Relaxed structures from a DFT study of PH3 adsorbed on Rh(211)

They can include metastable forms and reference structures, such as a clean host or a free molecule. Learned potentials proposed many of the starting structures, and made any amorphous part.

A slab (H3PRh72), relaxed in rev-vdW-DF2 with the first 36 atoms held:
76
Lattice="10.4379 0 0 -2.0876 10.227 0 0 0 25" pbc="T T F"
Rh 9.394 0.852 6
Rh 7.307 2.557 6
Rh 5.219 4.261 6
Rh 3.131 5.966 6
Rh 1.044 7.67 6
Rh -1.044 9.375 6
Rh 3.479 0 6.778
Rh 1.392 1.704 6.778
Rh -0.696 3.409 6.778
Rh 7.654 5.114 6.778
Rh 5.567 6.818 6.778
Rh 3.479 8.523 6.778
Rh 5.915 0.852 7.556
Rh 3.827 2.557 7.556
Rh 1.74 4.261 7.556
Rh -0.348 5.966 7.556
Rh 8.002 7.67 7.556
Rh 5.915 9.375 7.556
Rh 0 0 8.334
Rh 8.35 1.704 8.334
Rh 6.263 3.409 8.334
Rh 4.175 5.114 8.334
Rh 2.088 6.818 8.334
Rh 0 8.523 8.334
Rh 2.436 0.852 9.112
Rh 0.348 2.557 9.112
Rh 8.698 4.261 9.112
Rh 6.611 5.966 9.112
Rh 4.523 7.67 9.112
Rh 2.436 9.375 9.112
Rh 6.959 0 9.89
Rh 4.871 1.704 9.89
Rh 2.783 3.409 9.89
Rh 0.696 5.114 9.89
Rh -1.392 6.818 9.89
Rh 6.959 8.523 9.89
Rh 9.384 0.836 10.658
Rh 7.293 2.543 10.657
Rh 5.207 4.248 10.655
Rh 3.119 5.952 10.658
Rh 1.033 7.655 10.658
Rh -1.054 9.36 10.655
Rh 1.375 1.679 11.397
Rh 9.721 3.383 11.398
Rh 7.633 5.092 11.397
Rh 5.545 6.797 11.399
Rh 3.46 8.499 11.4
Rh 1.375 10.202 11.399
Rh 5.915 0.85 12.18
Rh 3.832 2.552 12.182
Rh 1.736 4.259 12.177
Rh -0.35 5.962 12.177
Rh 7.997 7.674 12.182
Rh 5.912 9.375 12.181
Rh 0.002 -0.001 13.042
Rh 8.348 1.702 13.036
Rh 6.262 3.411 13.042
Rh 4.172 5.106 13.038
Rh 2.087 6.817 13.048
Rh -0.006 8.518 13.038
Rh 2.429 0.84 13.696
Rh 0.338 2.549 13.695
Rh 8.693 4.25 13.695
Rh 6.599 5.957 13.696
Rh 4.515 7.657 13.699
Rh 2.424 9.364 13.699
Rh 4.828 1.661 14.415
Rh 2.743 3.363 14.412
Rh 0.659 5.069 14.418
Rh 9.009 6.769 14.413
Rh 6.925 8.472 14.415
Rh 4.863 10.217 14.469
P 7.668 0.891 16.381
H 9.062 0.898 16.664
H 7.397 2.261 16.651
H 7.205 0.337 17.61

A slab (H3PRh72), relaxed in rev-vdW-DF2 with the first 36 atoms held:
76
Lattice="10.4379 0 0 -2.0876 10.227 0 0 0 25" pbc="T T F"
Rh 9.394 0.852 6
Rh 7.307 2.557 6
Rh 5.219 4.261 6
Rh 3.131 5.966 6
Rh 1.044 7.67 6
Rh -1.044 9.375 6
Rh 3.479 0 6.778
Rh 1.392 1.704 6.778
Rh -0.696 3.409 6.778
Rh 7.654 5.114 6.778
Rh 5.567 6.818 6.778
Rh 3.479 8.523 6.778
Rh 5.915 0.852 7.556
Rh 3.827 2.557 7.556
Rh 1.74 4.261 7.556
Rh -0.348 5.966 7.556
Rh 8.002 7.67 7.556
Rh 5.915 9.375 7.556
Rh 0 0 8.334
Rh 8.35 1.704 8.334
Rh 6.263 3.409 8.334
Rh 4.175 5.114 8.334
Rh 2.088 6.818 8.334
Rh 0 8.523 8.334
Rh 2.436 0.852 9.112
Rh 0.348 2.557 9.112
Rh 8.698 4.261 9.112
Rh 6.611 5.966 9.112
Rh 4.523 7.67 9.112
Rh 2.436 9.375 9.112
Rh 6.959 0 9.89
Rh 4.871 1.704 9.89
Rh 2.783 3.409 9.89
Rh 0.696 5.114 9.89
Rh -1.392 6.818 9.89
Rh 6.959 8.523 9.89
Rh 9.384 0.836 10.657
Rh 7.293 2.543 10.657
Rh 5.207 4.248 10.655
Rh 3.119 5.952 10.658
Rh 1.033 7.655 10.658
Rh -1.054 9.36 10.655
Rh 1.375 1.679 11.397
Rh 9.721 3.383 11.398
Rh 7.633 5.092 11.397
Rh 5.546 6.797 11.399
Rh 3.461 8.499 11.401
Rh 1.375 10.202 11.399
Rh 5.915 0.85 12.18
Rh 3.832 2.552 12.182
Rh 1.736 4.259 12.177
Rh -0.35 5.962 12.177
Rh 7.997 7.673 12.182
Rh 5.913 9.375 12.18
Rh 0.003 0 13.042
Rh 8.349 1.702 13.035
Rh 6.262 3.411 13.042
Rh 4.172 5.107 13.037
Rh 2.087 6.817 13.048
Rh -0.006 8.518 13.038
Rh 2.43 0.84 13.696
Rh 0.339 2.549 13.695
Rh 8.693 4.25 13.695
Rh 6.599 5.958 13.696
Rh 4.515 7.658 13.699
Rh 2.425 9.364 13.699
Rh 4.829 1.662 14.415
Rh 2.744 3.363 14.412
Rh 0.66 5.069 14.418
Rh 9.009 6.77 14.413
Rh 6.925 8.472 14.415
Rh 4.863 10.217 14.471
P 7.723 0.921 16.348
H 9.122 0.927 16.602
H 7.461 2.295 16.604
H 7.283 0.385 17.593

A slab (H3PRh72), relaxed in rev-vdW-DF2 with the first 36 atoms held:
76
Lattice="10.4379 0 0 -2.0876 10.227 0 0 0 25" pbc="T T F"
Rh 9.394 0.852 6
Rh 7.307 2.557 6
Rh 5.219 4.261 6
Rh 3.131 5.966 6
Rh 1.044 7.67 6
Rh -1.044 9.375 6
Rh 3.479 0 6.778
Rh 1.392 1.704 6.778
Rh -0.696 3.409 6.778
Rh 7.654 5.114 6.778
Rh 5.567 6.818 6.778
Rh 3.479 8.523 6.778
Rh 5.915 0.852 7.556
Rh 3.827 2.557 7.556
Rh 1.74 4.261 7.556
Rh -0.348 5.966 7.556
Rh 8.002 7.67 7.556
Rh 5.915 9.375 7.556
Rh 0 0 8.334
Rh 8.35 1.704 8.334
Rh 6.263 3.409 8.334
Rh 4.175 5.114 8.334
Rh 2.088 6.818 8.334
Rh 0 8.523 8.334
Rh 2.436 0.852 9.112
Rh 0.348 2.557 9.112
Rh 8.698 4.261 9.112
Rh 6.611 5.966 9.112
Rh 4.523 7.67 9.112
Rh 2.436 9.375 9.112
Rh 6.959 0 9.89
Rh 4.871 1.704 9.89
Rh 2.783 3.409 9.89
Rh 0.696 5.114 9.89
Rh -1.392 6.818 9.89
Rh 6.959 8.523 9.89
Rh 9.387 0.839 10.656
Rh 7.295 2.545 10.656
Rh 5.215 4.256 10.651
Rh 3.122 5.952 10.656
Rh 1.032 7.66 10.657
Rh -1.052 9.365 10.657
Rh 1.38 1.675 11.413
Rh 9.726 3.381 11.396
Rh 7.635 5.089 11.395
Rh 5.547 6.794 11.395
Rh 3.456 8.501 11.396
Rh 1.364 10.209 11.412
Rh 5.909 0.851 12.171
Rh 3.817 2.544 12.18
Rh 1.74 4.255 12.171
Rh -0.351 5.964 12.175
Rh 7.999 7.666 12.175
Rh 5.914 9.372 12.175
Rh 8.345 1.706 13.042
Rh 6.256 3.403 13.043
Rh 4.171 5.106 13.043
Rh 2.09 6.813 13.042
Rh -0.001 8.501 13.028
Rh 8.329 10.222 13.022
Rh 0.333 2.558 13.694
Rh 8.689 4.251 13.693
Rh 6.598 5.95 13.694
Rh 4.516 7.659 13.693
Rh 2.439 9.36 13.693
Rh 2.406 0.818 13.84
Rh 4.861 1.672 14.415
Rh 2.754 3.393 14.414
Rh 0.658 5.077 14.412
Rh 9.005 6.77 14.413
Rh 6.921 8.472 14.414
Rh 4.842 10.183 14.411
P 1.927 0.215 15.928
H -1.166 9.451 16.131
H 0.871 9.886 16.737
H 1.453 1.202 16.838

A slab (H3PRh72), relaxed in rev-vdW-DF2 with the first 36 atoms held:
76
Lattice="10.4379 0 0 -2.0876 10.227 0 0 0 25" pbc="T T F"
Rh 9.394 0.852 6
Rh 7.307 2.557 6
Rh 5.219 4.261 6
Rh 3.131 5.966 6
Rh 1.044 7.67 6
Rh -1.044 9.375 6
Rh 3.479 0 6.778
Rh 1.392 1.704 6.778
Rh -0.696 3.409 6.778
Rh 7.654 5.114 6.778
Rh 5.567 6.818 6.778
Rh 3.479 8.523 6.778
Rh 5.915 0.852 7.556
Rh 3.827 2.557 7.556
Rh 1.74 4.261 7.556
Rh -0.348 5.966 7.556
Rh 8.002 7.67 7.556
Rh 5.915 9.375 7.556
Rh 0 0 8.334
Rh 8.35 1.704 8.334
Rh 6.263 3.409 8.334
Rh 4.175 5.114 8.334
Rh 2.088 6.818 8.334
Rh 0 8.523 8.334
Rh 2.436 0.852 9.112
Rh 0.348 2.557 9.112
Rh 8.698 4.261 9.112
Rh 6.611 5.966 9.112
Rh 4.523 7.67 9.112
Rh 2.436 9.375 9.112
Rh 6.959 0 9.89
Rh 4.871 1.704 9.89
Rh 2.783 3.409 9.89
Rh 0.696 5.114 9.89
Rh -1.392 6.818 9.89
Rh 6.959 8.523 9.89
Rh 9.38 0.839 10.657
Rh 7.294 2.544 10.655
Rh 5.206 4.248 10.658
Rh 3.121 5.95 10.658
Rh 1.034 7.656 10.655
Rh -1.054 9.359 10.657
Rh 1.37 1.678 11.398
Rh 9.721 3.388 11.397
Rh 7.633 5.092 11.399
Rh 5.548 6.795 11.401
Rh 3.463 8.498 11.399
Rh 1.375 10.202 11.397
Rh 5.919 0.848 12.182
Rh 3.824 2.554 12.177
Rh 1.738 4.258 12.177
Rh -0.353 5.969 12.182
Rh 8.001 7.67 12.18
Rh 5.916 9.373 12.18
Rh 8.35 1.707 13.042
Rh 6.26 3.402 13.037
Rh 4.175 5.113 13.048
Rh 2.081 6.814 13.037
Rh 0.003 8.522 13.042
Rh 8.349 10.225 13.035
Rh 2.426 0.845 13.695
Rh 0.343 2.546 13.695
Rh 8.687 4.253 13.696
Rh 6.603 5.954 13.699
Rh 4.513 7.66 13.699
Rh 2.43 9.362 13.696
Rh 4.831 1.659 14.413
Rh 2.747 3.365 14.418
Rh 0.659 5.065 14.413
Rh 9.013 6.768 14.415
Rh 4.829 10.184 14.415
Rh 6.951 8.512 14.471
P 7.736 9.445 16.342
H 9.543 0.586 16.61
H -1.299 9.472 16.576
H 7.322 8.893 17.59
